Relaxed surfaces of Mg2Al3Si5 (Pm)

Miller indices refer to the conventional cell with roughly a = 7.0 Å, b = 4.1 Å, c = 6.3 Å, beta = 89.7°. A slab's termination, or an adsorbate's site, needn't be the most stable one. Unless it was free, the lattice is the bulk crystal's, which may come from another functional.

A (001) slab (6 Al, 4 Mg and 10 Si atoms), relaxed in r2SCAN with the first 8 atoms held:
20
Lattice="4.1173 0 0 0 6.918 0 0 0 27.5626" pbc="T T F"
Al 2.059 1.209 11.416
Al 0 4.643 11.431
Si 0 2.327 12.216
Si 2.059 5.783 12.158
Mg 0 0.024 13.765
Mg 2.059 3.47 13.797
Si 2.059 1.078 15.456
Si 0 4.694 15.47
Mg 0 6.818 7.653
Si 2.059 1.004 8.829
Si 0 4.556 8.86
Al 0 2.229 9.613
Si 2.059 5.625 9.693
Al 0 2.318 16.195
Si 2.059 5.685 16.249
Al 2.059 1.244 18.049
Al 0 4.744 18.001
Si 2.059 5.883 18.739
Si 0 2.382 18.84
Mg 2.059 3.593 19.868

A (001) slab (6 Al, 4 Mg and 10 Si atoms), relaxed in r2SCAN with the first 8 atoms held:
20
Lattice="4.1173 0 0 0 6.918 0 0 0 25.8714" pbc="T T F"
Si 0 2.327 10.525
Si 2.059 5.783 10.467
Mg 0 0.024 12.074
Mg 2.059 3.47 12.106
Si 2.059 1.078 13.765
Si 0 4.694 13.778
Al 0 2.287 14.539
Si 2.059 5.722 14.594
Si 2.059 1.243 7.059
Si 0 4.795 7.138
Al 0 2.38 7.806
Si 2.059 5.927 7.779
Al 2.059 1.221 9.612
Al 0 4.642 9.687
Al 2.059 1.321 16.422
Al 0 4.548 16.368
Si 2.059 5.826 16.972
Si 0 2.309 17.491
Mg 0 6.65 18.593
Mg 2.059 3.802 18.668

A (11-1) slab (12 Al, 8 Mg and 20 Si atoms), relaxed in r2SCAN with the first 16 atoms held:
40
Lattice="7.7833 0 0 -2.1814 7.7493 0 0 0 25.5977" pbc="T T F"
Si 0.344 0.231 10.928
Si -0.735 3.969 11.005
Mg 5.603 1.555 11.214
Mg 4.539 5.449 11.224
Si 3.149 2.994 11.493
Si 2.108 6.879 11.522
Al 2.521 0.724 12.199
Al 1.442 4.625 12.195
Al 7.696 0.124 13.398
Si -1.132 4.034 13.413
Si 5.949 1.806 14.047
Si 4.87 5.544 14.124
Mg 3.425 3.13 14.334
Mg 2.361 7.024 14.343
Si 2.111 0.704 14.641
Si 0.971 4.568 14.612
Si 3.264 0.993 7.298
Al 1.945 4.733 7.549
Si 0.287 6.497 7.798
Si 1.386 2.371 7.959
Si 4.188 5.354 8.247
Mg 5.541 7.732 8.2
Si 5.42 1.521 8.257
Mg 6.587 4.017 8.272
Al 3.684 3.078 9.086
Al 2.534 7.039 9.079
Al -0.053 6.298 10.285
Si 1.042 2.452 10.35
Al 0.319 2.281 15.367
Al -0.741 6.201 15.354
Al 5.538 1.667 16.5
Si 4.579 5.511 16.518
Si 2.789 7.063 17.218
Mg 2.51 0.833 17.339
Si 3.845 3.34 17.337
Mg 1.393 4.665 17.334
Si 0.064 2.25 17.887
Si -1.044 6.127 17.852
Al 4.938 7.716 18.135
Al 6.046 3.84 18.196

A (201) slab (12 Al, 8 Mg and 20 Si atoms), relaxed in r2SCAN with the first 20 atoms held:
40
Lattice="4.1173 0 0 0 14.9155 0 0 0 25.3227" pbc="T T F"
Al 0 5.881 10.224
Si 2.059 13.375 10.271
Si 0 12.176 10.802
Si 2.059 4.634 10.935
Mg 0 2.646 11.083
Mg 2.059 10.127 11.11
Si 2.059 0.685 11.364
Si 0 8.195 11.388
Al 2.059 6.967 12.007
Al 0 14.426 12.036
Si 2.059 4.311 13.334
Al 0 11.732 13.287
Si 0 3.112 13.866
Si 2.059 10.485 13.998
Mg 0 8.498 14.147
Mg 2.059 1.063 14.173
Si 2.059 6.537 14.427
Si 0 14.047 14.451
Al 0 5.363 15.099
Al 2.059 12.819 15.071
Si 2.059 7.501 7.345
Al 0 14.881 7.526
Si 0 6.278 7.733
Si 2.059 13.618 7.882
Si 0 2.325 8.055
Si 2.059 9.73 8.118
Mg 0 11.588 8.149
Mg 2.059 4.225 8.177
Al 2.059 1.19 8.954
Al 0 8.564 8.963
Al 0 2.698 16.314
Si 2.059 10.234 16.369
Si 0 9.019 17.035
Si 2.059 1.487 17.137
Mg 2.059 7.024 17.128
Mg 0 14.491 17.126
Si 0 5.064 17.619
Si 2.059 12.478 17.592
Al 2.059 3.787 17.907
Al 0 11.241 17.972

A (101) slab (18 Al, 12 Mg and 30 Si atoms), relaxed in r2SCAN with the first 30 atoms held:
60
Lattice="8.2346 0 0 0 9.5675 0 0 0 28.6478" pbc="T T F"
Si 0 0.167 11.581
Si 4.117 0.167 11.581
Al 2.059 8.373 11.775
Al 6.176 8.373 11.775
Mg 2.059 2.086 11.936
Mg 6.176 2.086 11.936
Si 2.059 5.432 12.181
Si 6.176 5.432 12.181
Si 0 4.125 12.301
Si 4.117 4.125 12.301
Si 2.059 7.19 13.93
Si 6.176 7.19 13.93
Al 0 5.863 14.19
Al 4.117 5.863 14.19
Mg 0 9.138 14.292
Mg 4.117 9.138 14.292
Al 0 2.91 14.513
Al 4.117 2.91 14.513
Si 2.059 1.501 14.787
Si 6.176 1.501 14.787
Si 0 4.73 16.357
Si 4.117 4.73 16.357
Al 2.059 3.368 16.55
Al 6.176 3.368 16.55
Mg 2.059 6.649 16.712
Mg 6.176 6.649 16.712
Si 2.059 0.427 16.957
Si 6.176 0.427 16.957
Si 0 8.688 17.077
Si 4.117 8.688 17.077
Si 6.176 0.783 7.502
Si 0.038 9.201 7.538
Si 4.08 9.201 7.538
Si 2.059 0.965 7.626
Mg 2.059 7.569 7.569
Si 6.176 2.63 8.946
Si 2.059 2.839 9.061
Al 0.051 1.373 9.459
Al 4.066 1.373 9.459
Mg 4.215 4.482 9.607
Mg 8.137 4.482 9.607
Al 4.147 7.934 9.762
Al 8.205 7.934 9.762
Si 2.059 6.49 10
Si 6.176 6.468 9.991
Si 6.176 2.151 18.737
Si 2.059 2.133 18.758
Mg 0.085 4.161 18.999
Mg 4.032 4.161 18.999
Al 0.031 0.756 19.076
Al 4.086 0.756 19.076
Al 4.157 7.379 19.202
Al 8.195 7.379 19.202
Si 6.176 5.864 19.542
Si 2.059 6.05 19.635
Al 6.176 7.706 21.097
Al 2.059 7.989 21.098
Mg 6.176 1.19 21.207
Si 4.175 9.106 21.301
Si 8.177 9.106 21.301
